Relaxed structures from a DFT study of SiH3(NMe2) adsorbed on hydroxylated bixbyite Y2O3(111), with 3.1 bridging OH per nm²

They can include metastable forms and reference structures, such as a clean host or a free molecule. Learned potentials proposed many of the starting structures, and made any amorphous part.

A slab (C2H21NO78SiY48), relaxed in r2SCAN+rVV10 with the first 49 atoms held:
151
Lattice="14.9658 0 0 -7.4829 12.9608 0 0 0 32" pbc="T T F"
H -1.825 3.313 5.002
H 5.525 9.718 5.001
H -3.696 12.884 5
H 0.259 6.599 5.153
H -1.896 9.438 5.152
H 1.629 9.884 5.155
O -1.912 3.443 5.949
O 5.454 9.578 5.948
O -3.539 12.895 5.947
O 0.044 6.606 6.089
O -1.782 9.615 6.089
O 1.737 9.692 6.09
O 3.625 6.319 6.573
O -3.821 6.657 6.573
O 0.195 12.936 6.573
O 10.947 0.073 6.771
O 9.253 3.142 6.771
O 2.075 3.438 6.77
O 5.58 3.372 6.772
O 7.615 6.438 6.772
O 9.425 9.44 6.77
Y -1.958 5.545 7.085
Y 3.656 8.487 7.086
Y -1.699 11.879 7.085
Y 3.739 2.058 7.239
Y 7.326 2.067 7.162
Y 11.31 2.204 7.24
Y 9.509 5.306 7.162
Y 5.612 5.577 7.162
Y 7.397 8.688 7.24
Y 1.765 5.472 7.426
Y -0.001 8.637 7.362
Y -3.624 8.691 7.426
Y 1.857 11.748 7.427
Y 0.221 2.395 7.503
Y -5.519 11.567 7.505
Y 5.295 11.95 7.504
O 1.839 0.818 7.775
O 13.335 1.179 7.775
O 7.274 10.954 7.776
O 5.481 0.798 8.087
O 11.531 4.343 8.086
O -0.264 4.528 8.118
O 5.435 7.81 8.087
O 3.69 10.464 8.118
O -3.429 10.92 8.118
O -1.657 7.545 8.301
O 1.773 7.75 8.301
O -0.12 10.617 8.302
O 7.579 2.307 9.307
O 5.714 5.242 9.301
O 9.178 5.391 9.307
O 11.032 1.928 9.48
O 3.644 2.441 9.469
O 7.777 8.583 9.471
O 2.037 5.156 9.643
O -4.037 8.601 9.64
O 1.989 12.144 9.646
O 0.23 2.159 9.738
O -5.736 11.68 9.732
O 5.502 12.084 9.734
Y 2.105 0.943 10.107
Y 13.097 1.341 10.1
Y 7.25 10.663 10.107
Y 5.621 1.338 10.186
Y 10.997 4.193 10.198
Y 5.833 7.421 10.185
Y 0.007 4.337 10.34
Y -3.738 10.786 10.319
Y 3.731 10.798 10.323
Y 7.486 4.315 10.358
Y 9.133 1.211 10.491
Y 3.977 4.439 10.464
Y 1.878 7.295 10.533
Y 9.336 7.296 10.468
Y -2.104 7.67 10.546
Y 0.219 10.926 10.544
O -0.215 6.5 10.929
O 1.973 9.517 10.921
O -1.755 9.887 10.926
O 4.03 0.019 10.995
O 12.94 3.466 11.031
O 5.487 9.461 11.004
O 7.189 0.054 11.191
O 11.303 6.195 11.2
O 3.941 6.703 11.172
O 5.795 3.226 11.381
O 9.28 3.388 11.39
O 7.383 6.332 11.381
O 1.645 1.101 12.33
O 7.608 10.983 12.337
O 13.19 0.873 12.354
O 3.443 4.266 12.539
O -4.06 10.667 12.51
O 3.767 11.139 12.53
O 9.535 0.827 12.593
O 0.236 4.173 12.589
O 9.434 7.872 12.562
O 1.637 7.458 12.874
O -1.855 7.761 12.885
O 0.189 10.635 12.862
Y -1.708 3.043 13.204
Y -0.156 6.295 13.208
Y 2.178 9.665 13.161
Y 5.617 9.857 13.214
Y -1.996 10.011 13.168
Y -3.867 12.9 13.2
Y -7.468 12.948 13.293
Y 3.678 6.412 13.421
Y -3.857 6.696 13.436
Y 0.082 12.901 13.424
Y 9.361 3.063 13.541
Y 5.456 3.321 13.531
Y 7.609 6.584 13.534
Y 11.308 0.136 13.586
Y 1.976 3.081 13.567
Y 9.149 9.766 13.562
O 7.357 2.192 13.913
O -2.233 5.123 13.95
O 9.358 5.286 13.893
O 5.71 5.49 13.905
O 4.01 8.566 13.862
O -1.951 12.142 13.862
O 3.825 1.959 14.072
O 11.371 2.318 14.082
O 7.27 8.685 14.097
O 0.019 1.945 14.53
O -5.696 11.986 14.548
O -3.925 8.88 14.635
O 5.739 11.89 14.551
O 2.125 5.141 14.691
O 2.027 11.959 14.698
H -0.261 2.264 15.396
H -1.694 8.205 15.381
H 5.858 11.712 15.488
H -5.577 12.189 15.48
H -1.01 4.082 15.613
Si -2.048 5.291 15.614
H 1.878 5.334 15.596
H -3.117 6.49 15.589
H -3.789 8.658 15.56
H 1.956 11.827 15.647
N -0.692 6.452 15.947
C -0.993 7.869 16.144
H -0.07 8.463 16.076
H 12.155 4.677 16.756
H 0.433 4.966 16.92
H 1.174 6.594 16.941
C 0.232 6.035 17.001
H -1.44 8.076 17.127
H -0.184 6.222 18.001

A slab (C2H21NO78SiY48), relaxed in r2SCAN+rVV10 with the first 49 atoms held:
151
Lattice="14.9658 0 0 -7.4829 12.9608 0 0 0 32" pbc="T T F"
H -1.825 3.313 5.002
H 5.525 9.718 5.001
H -3.696 12.884 5
H 0.259 6.599 5.153
H -1.896 9.438 5.152
H 1.629 9.884 5.155
O -1.912 3.443 5.949
O 5.454 9.578 5.948
O -3.539 12.895 5.947
O 0.044 6.606 6.089
O -1.782 9.615 6.089
O 1.737 9.692 6.09
O 3.625 6.319 6.573
O -3.821 6.657 6.573
O 0.195 12.936 6.573
O 10.947 0.073 6.771
O 9.253 3.142 6.771
O 2.075 3.438 6.77
O 5.58 3.372 6.772
O 7.615 6.438 6.772
O 9.425 9.44 6.77
Y -1.958 5.545 7.085
Y 3.656 8.487 7.086
Y -1.699 11.879 7.085
Y 3.739 2.058 7.239
Y 7.326 2.067 7.162
Y 11.31 2.204 7.24
Y 9.509 5.306 7.162
Y 5.612 5.577 7.162
Y 7.397 8.688 7.24
Y 1.765 5.472 7.426
Y -0.001 8.637 7.362
Y -3.624 8.691 7.426
Y 1.857 11.748 7.427
Y 0.221 2.395 7.503
Y -5.519 11.567 7.505
Y 5.295 11.95 7.504
O 1.839 0.818 7.775
O 13.335 1.179 7.775
O 7.274 10.954 7.776
O 5.481 0.798 8.087
O 11.531 4.343 8.086
O -0.264 4.528 8.118
O 5.435 7.81 8.087
O 3.69 10.464 8.118
O -3.429 10.92 8.118
O -1.657 7.545 8.301
O 1.773 7.75 8.301
O -0.12 10.617 8.302
O 7.576 2.313 9.308
O 5.707 5.242 9.306
O 9.177 5.395 9.309
O 11.029 1.928 9.479
O 3.643 2.446 9.473
O 7.778 8.581 9.473
O 2.042 5.156 9.644
O -4.037 8.603 9.641
O 1.989 12.148 9.645
O 0.229 2.154 9.734
O -5.737 11.682 9.732
O 5.503 12.082 9.732
Y 2.105 0.944 10.107
Y 13.095 1.339 10.097
Y 7.251 10.661 10.108
Y 5.619 1.343 10.187
Y 10.998 4.195 10.198
Y 5.835 7.421 10.188
Y 0.008 4.327 10.331
Y -3.738 10.789 10.321
Y 3.731 10.8 10.323
Y 7.485 4.317 10.361
Y 9.132 1.214 10.491
Y 3.975 4.442 10.482
Y 1.883 7.297 10.53
Y 9.34 7.297 10.475
Y -2.102 7.676 10.543
Y 0.217 10.931 10.544
O -0.213 6.492 10.919
O 1.972 9.521 10.915
O -1.756 9.891 10.925
O 4.03 0.022 10.997
O 12.938 3.459 11.02
O 5.487 9.46 11.005
O 7.188 0.06 11.191
O 11.308 6.2 11.199
O 3.942 6.704 11.184
O 5.789 3.231 11.39
O 9.279 3.393 11.394
O 7.386 6.333 11.389
O 13.192 0.862 12.348
O 1.646 1.105 12.333
O 7.616 10.973 12.34
O -4.061 10.671 12.513
O 3.769 11.136 12.529
O 9.535 0.828 12.591
O 0.242 4.146 12.563
O 3.434 4.283 12.57
O 9.448 7.869 12.573
O 1.636 7.467 12.853
O -1.835 7.769 12.878
O 0.19 10.641 12.861
Y -1.709 3.032 13.195
Y -0.154 6.278 13.169
Y 2.176 9.668 13.155
Y 5.62 9.852 13.215
Y -1.997 10.01 13.172
Y -3.865 12.905 13.203
Y -7.465 12.94 13.289
Y 3.657 6.422 13.433
Y -3.829 6.697 13.437
Y 0.082 12.905 13.425
Y 9.368 3.068 13.544
Y 5.456 3.328 13.541
Y 7.615 6.581 13.544
Y 11.307 0.132 13.584
Y 1.962 3.081 13.575
Y 9.161 9.762 13.573
O 7.361 2.202 13.918
O -2.197 5.125 13.876
O 9.374 5.292 13.912
O 5.702 5.498 13.919
O 4.007 8.568 13.864
O -1.951 12.148 13.861
O 3.82 1.967 14.079
O 11.372 2.31 14.078
O 7.276 8.682 14.101
O 0.022 1.936 14.53
O 5.742 11.888 14.55
O -3.885 8.874 14.63
O -5.692 11.986 14.551
O 1.955 5.201 14.676
O 2.027 11.968 14.699
H -0.264 2.237 15.399
H -3.666 8.663 15.541
H 5.86 11.71 15.487
H -5.577 12.196 15.482
H -1.106 3.978 15.605
Si -2.025 5.25 15.562
H 1.682 5.377 15.58
H -2.948 6.535 15.577
H 1.956 11.825 15.646
H -0.766 6.182 15.669
N 11.969 4.598 16.852
H 10.62 6.2 16.941
H 13.043 2.81 17.031
H 11.292 2.637 17.226
H 9.888 4.61 17.201
C 12.153 3.288 17.438
C 10.781 5.223 17.395
H 12.264 3.352 18.529
H 10.861 5.352 18.483

A slab (C2H21NO78SiY48), relaxed in r2SCAN+rVV10 with the first 49 atoms held:
151
Lattice="14.9658 0 0 -7.4829 12.9608 0 0 0 32" pbc="T T F"
H -1.825 3.313 5.002
H 5.525 9.718 5.001
H -3.696 12.884 5
H 0.259 6.599 5.153
H -1.896 9.438 5.152
H 1.629 9.884 5.155
O -1.912 3.443 5.949
O 5.454 9.578 5.948
O -3.539 12.895 5.947
O 0.044 6.606 6.089
O -1.782 9.615 6.089
O 1.737 9.692 6.09
O 3.625 6.319 6.573
O -3.821 6.657 6.573
O 0.195 12.936 6.573
O 10.947 0.073 6.771
O 9.253 3.142 6.771
O 2.075 3.438 6.77
O 5.58 3.372 6.772
O 7.615 6.438 6.772
O 9.425 9.44 6.77
Y -1.958 5.545 7.085
Y 3.656 8.487 7.086
Y -1.699 11.879 7.085
Y 3.739 2.058 7.239
Y 7.326 2.067 7.162
Y 11.31 2.204 7.24
Y 9.509 5.306 7.162
Y 5.612 5.577 7.162
Y 7.397 8.688 7.24
Y 1.765 5.472 7.426
Y -0.001 8.637 7.362
Y -3.624 8.691 7.426
Y 1.857 11.748 7.427
Y 0.221 2.395 7.503
Y -5.519 11.567 7.505
Y 5.295 11.95 7.504
O 1.839 0.818 7.775
O 13.335 1.179 7.775
O 7.274 10.954 7.776
O 5.481 0.798 8.087
O 11.531 4.343 8.086
O -0.264 4.528 8.118
O 5.435 7.81 8.087
O 3.69 10.464 8.118
O -3.429 10.92 8.118
O -1.657 7.545 8.301
O 1.773 7.75 8.301
O -0.12 10.617 8.302
O 7.581 2.303 9.324
O 5.704 5.235 9.312
O 9.17 5.381 9.311
O 11.013 1.92 9.491
O 3.647 2.447 9.481
O 7.783 8.58 9.472
O 2.044 5.157 9.64
O -4.04 8.605 9.638
O 0.229 2.149 9.73
O -5.736 11.687 9.731
O 5.509 12.08 9.727
O 1.99 12.154 9.652
Y 2.103 0.948 10.11
Y 13.091 1.34 10.107
Y 7.255 10.663 10.107
Y 5.625 1.34 10.203
Y 10.977 4.175 10.194
Y 5.839 7.419 10.188
Y 0.002 4.324 10.316
Y -3.743 10.793 10.319
Y 3.735 10.795 10.312
Y 7.485 4.31 10.382
Y 9.12 1.209 10.541
Y 3.968 4.448 10.481
Y 1.868 7.304 10.532
Y 9.346 7.292 10.48
Y -2.107 7.678 10.528
Y 0.219 10.919 10.525
O -0.225 6.486 10.906
O 1.976 9.527 10.903
O -1.764 9.897 10.905
O 4.026 0.026 11.009
O 12.928 3.47 10.998
O 5.5 9.456 11.004
O 7.194 0.038 11.205
O 11.313 6.182 11.181
O 3.931 6.713 11.173
O 5.788 3.232 11.424
O 9.264 3.38 11.443
O 7.4 6.338 11.383
O 13.18 0.86 12.345
O 1.632 1.113 12.341
O 7.624 10.985 12.345
O 0.264 4.125 12.52
O -4.061 10.668 12.52
O 3.801 11.157 12.494
O 3.406 4.307 12.587
O 9.483 7.849 12.579
O 9.491 0.843 12.683
O -1.843 7.789 12.843
O 0.172 10.589 12.848
O 1.628 7.482 12.852
Y -0.205 6.243 13.148
Y -2.011 9.988 13.149
Y -1.748 3.16 13.197
Y 2.201 9.677 13.163
Y 5.639 9.864 13.205
Y -3.857 12.912 13.216
Y -7.48 12.958 13.283
Y 3.626 6.476 13.41
Y -3.735 6.576 13.409
Y 7.648 6.596 13.529
Y 0.123 12.738 13.457
Y 11.333 0.123 13.572
Y 1.917 3.081 13.574
Y 9.414 3.06 13.639
Y 5.32 3.443 13.558
Y 9.181 9.738 13.57
O -2.069 5.191 13.871
O 9.402 5.269 13.902
O 5.677 5.597 13.852
O 4.02 8.592 13.859
O -1.954 12.117 13.873
O 7.184 2.106 13.973
O 3.772 1.983 14.087
O 11.382 2.317 14.087
O 7.292 8.687 14.094
O -0.056 2.034 14.558
O 2.157 11.69 14.619
O 5.752 11.906 14.56
O -5.692 11.992 14.556
O 1.842 5.227 14.687
O -3.877 8.745 14.677
H -0.293 2.045 15.489
H 1.921 11.732 15.55
H 5.841 11.685 15.491
H -5.562 12.191 15.487
H 7.961 0.63 15.568
H 1.764 5.349 15.637
H -3.72 8.764 15.624
Si 7.17 2.037 15.672
H 6.28 3.354 15.692
N 8.656 2.874 16.222
H 7.739 4.768 16.338
H 9.778 1.119 16.529
H 6.244 1.39 16.668
C 8.52 4.198 16.838
H 9.462 4.748 16.754
H 10.643 2.626 16.875
C 9.677 2.119 16.952
H 8.257 4.117 17.903
H 9.418 2.017 18.016

A slab (C2H21NO78SiY48), relaxed in r2SCAN+rVV10 with the first 49 atoms held:
151
Lattice="14.9658 0 0 -7.4829 12.9608 0 0 0 32" pbc="T T F"
H -1.825 3.313 5.002
H 5.525 9.718 5.001
H -3.696 12.884 5
H 0.259 6.599 5.153
H -1.896 9.438 5.152
H 1.629 9.884 5.155
O -1.912 3.443 5.949
O 5.454 9.578 5.948
O -3.539 12.895 5.947
O 0.044 6.606 6.089
O -1.782 9.615 6.089
O 1.737 9.692 6.09
O 3.625 6.319 6.573
O -3.821 6.657 6.573
O 0.195 12.936 6.573
O 10.947 0.073 6.771
O 9.253 3.142 6.771
O 2.075 3.438 6.77
O 5.58 3.372 6.772
O 7.615 6.438 6.772
O 9.425 9.44 6.77
Y -1.958 5.545 7.085
Y 3.656 8.487 7.086
Y -1.699 11.879 7.085
Y 3.739 2.058 7.239
Y 7.326 2.067 7.162
Y 11.31 2.204 7.24
Y 9.509 5.306 7.162
Y 5.612 5.577 7.162
Y 7.397 8.688 7.24
Y 1.765 5.472 7.426
Y -0.001 8.637 7.362
Y -3.624 8.691 7.426
Y 1.857 11.748 7.427
Y 0.221 2.395 7.503
Y -5.519 11.567 7.505
Y 5.295 11.95 7.504
O 1.839 0.818 7.775
O 13.335 1.179 7.775
O 7.274 10.954 7.776
O 5.481 0.798 8.087
O 11.531 4.343 8.086
O -0.264 4.528 8.118
O 5.435 7.81 8.087
O 3.69 10.464 8.118
O -3.429 10.92 8.118
O -1.657 7.545 8.301
O 1.773 7.75 8.301
O -0.12 10.617 8.302
O 7.569 2.317 9.306
O 5.702 5.245 9.309
O 9.172 5.4 9.308
O 11.023 1.928 9.474
O 3.642 2.442 9.472
O 7.778 8.582 9.479
O 2.047 5.159 9.641
O -4.036 8.605 9.645
O 1.993 12.147 9.645
O 0.231 2.148 9.731
O -5.736 11.682 9.733
O 5.5 12.078 9.734
Y 2.104 0.946 10.107
Y 13.093 1.347 10.107
Y 7.256 10.666 10.098
Y 5.618 1.338 10.188
Y 10.99 4.191 10.187
Y 5.83 7.423 10.198
Y 0.005 4.325 10.321
Y -3.739 10.788 10.323
Y 3.728 10.8 10.331
Y 7.481 4.319 10.361
Y 9.128 1.217 10.482
Y 3.974 4.436 10.475
Y 1.883 7.299 10.543
Y 9.345 7.297 10.491
Y -2.096 7.68 10.544
Y 0.218 10.939 10.53
O -0.208 6.491 10.925
O 1.963 9.526 10.92
O -1.753 9.903 10.915
O 4.026 0.018 11.005
O 12.929 3.475 10.996
O 5.498 9.471 11.02
O 7.186 0.058 11.185
O 11.317 6.191 11.19
O 3.939 6.689 11.199
O 5.785 3.225 11.389
O 9.271 3.394 11.39
O 7.385 6.335 11.393
O 13.183 0.869 12.332
O 1.652 1.107 12.34
O 7.62 10.99 12.348
O 0.269 4.105 12.513
O -4.049 10.654 12.528
O 9.536 0.828 12.571
O 3.424 4.244 12.573
O 9.478 7.84 12.591
O 3.768 11.094 12.562
O 1.669 7.483 12.879
O -1.831 7.8 12.861
O 0.194 10.64 12.853
Y -1.764 3.158 13.204
Y -0.19 6.223 13.172
Y 2.119 9.685 13.171
Y -1.981 10.007 13.155
Y 5.708 9.962 13.195
Y -3.863 12.898 13.215
Y 0.007 0.023 13.288
Y 3.596 6.293 13.436
Y -3.738 6.575 13.424
Y 0.09 12.912 13.433
Y 9.353 3.057 13.541
Y 5.456 3.3 13.543
Y 7.623 6.575 13.543
Y 11.313 0.154 13.576
Y 1.929 3.049 13.574
Y 9.194 9.722 13.584
O 7.351 2.185 13.919
O -2.065 5.194 13.861
O 9.376 5.27 13.917
O 5.694 5.468 13.912
O 4.141 8.491 13.873
O -1.944 12.143 13.864
O 3.806 1.957 14.101
O 11.349 2.32 14.079
O 7.276 8.69 14.076
O -5.686 11.986 14.549
O 5.794 12.01 14.529
O -0.054 2.035 14.551
O 1.743 5.157 14.632
O -3.899 8.728 14.698
O 1.999 12.045 14.674
H 5.677 11.613 15.399
H -0.294 2.028 15.481
H 1.814 5.45 15.544
H -5.592 12.177 15.487
H 3.316 7.133 15.586
Si 3.948 8.583 15.558
H -3.738 8.738 15.646
H 4.562 10.026 15.594
H 1.983 11.723 15.579
H 2.501 9.186 15.664
N 5.019 8.093 16.841
H 4.366 6.103 16.926
H 5.979 9.945 17.023
H 6.106 6.313 17.162
H 7.053 8.546 17.165
C 5.119 6.75 17.373
C 6.052 8.93 17.411
H 4.982 6.743 18.463
H 5.969 8.974 18.505
